Relaxed point defects in Sm12ScPd11AgSn11 (Amm2)

Each is one defect in a periodic cell, named by the atoms that it adds and removes. Nearby atoms may have rearranged, and its site needn't be the most stable one. Unless it was free, the lattice is the bulk crystal's, which may come from another functional.

One interstitial H atom (Ag2HPd22Sc2Sm24Sn22), relaxed in r2SCAN with the lattice free:
73
Lattice="0 -13.1995 7.6266 0 0 -15.2531 8.1196 0 15.2531" pbc="T T T"
Pd 0.002 -2.175 -11.475
Sn 0.002 -6.559 -9.556
Sn 0.002 -1.68 -8.611
Sc 0.002 -11.658 -8.508
Pd 0.002 -8.916 -7.716
Pd 0.002 -4.394 -7.675
Sm 2.028 -6.609 -6.984
Sm 2.067 -2.707 -6.137
Sn 0.002 -13.192 -5.798
Sn 0.002 -4.972 -4.876
Sn 0.002 -8.27 -4.845
Pd 2.036 -6.618 -3.86
Pd 4.062 -2.218 -3.882
Pd 0.002 -11.009 -3.848
Ag 0.002 -2.245 -3.817
Sm 2.01 -13.192 -3.124
Sm 2.023 -9.302 -2.289
Sm 2.059 -3.982 -2.296
Sn 0.002 -6.625 -1.929
Sn 4.062 -6.647 -1.918
Sn 0.002 -11.504 -0.985
Sn 4.062 -1.765 -1.036
Sc 0.002 -1.526 -0.881
Pd 2.037 -13.192 -0.054
Pd 0.002 -4.268 -0.09
Pd 0.002 -8.79 -0.048
Pd 4.062 -8.785 -0.04
Pd 4.062 -4.43 -0.023
Sm 2.028 -6.574 0.642
Sm 6.095 -6.574 0.642
Sm 2.067 -10.477 1.49
Sm 2.077 -2.697 1.574
Sm 6.047 -2.697 1.574
Sn 0.002 -13.192 1.849
Sn 4.062 -13.192 1.886
Sn 0.002 -8.212 2.751
Sn 4.062 -8.237 2.779
Sn 0.002 -4.914 2.781
Sn 4.062 -4.924 2.816
Pd 4.062 -10.966 3.744
Ag 0.002 -10.939 3.81
Pd 2.036 -6.566 3.767
Pd 6.088 -6.566 3.767
Pd 4.062 -2.217 3.817
Sm 2.079 -13.192 4.486
Sm 6.045 -13.192 4.486
Sm 2.059 -9.202 5.331
Sm 6.065 -9.202 5.331
Sm 2.023 -3.882 5.338
Sm 6.101 -3.882 5.337
H 0.002 -13.192 5.467
Sn 4.062 -6.537 5.709
Sn 4.062 -11.419 6.591
Sn 4.062 -1.673 6.626
Pd 2.149 -13.192 7.624
Pd 5.975 -13.192 7.624
Pd 4.062 -8.754 7.603
Pd 4.062 -4.399 7.587
Sm 6.095 -6.609 8.269
Sm 6.057 -2.707 9.116
Sm 2.077 -10.487 9.201
Sm 6.047 -10.487 9.201
Sn 4.062 -13.192 9.676
Sn 4.062 -8.26 10.442
Sn 4.062 -4.947 10.405
Pd 4.062 -10.967 11.444
Pd 6.088 -6.618 11.393
Sm 6.114 -13.192 12.13
Sm 6.101 -9.302 12.964
Sm 6.065 -3.982 12.957
Sn 4.062 -11.511 14.253
Pd 6.087 -13.192 15.199
Sm 6.057 -10.477 16.743
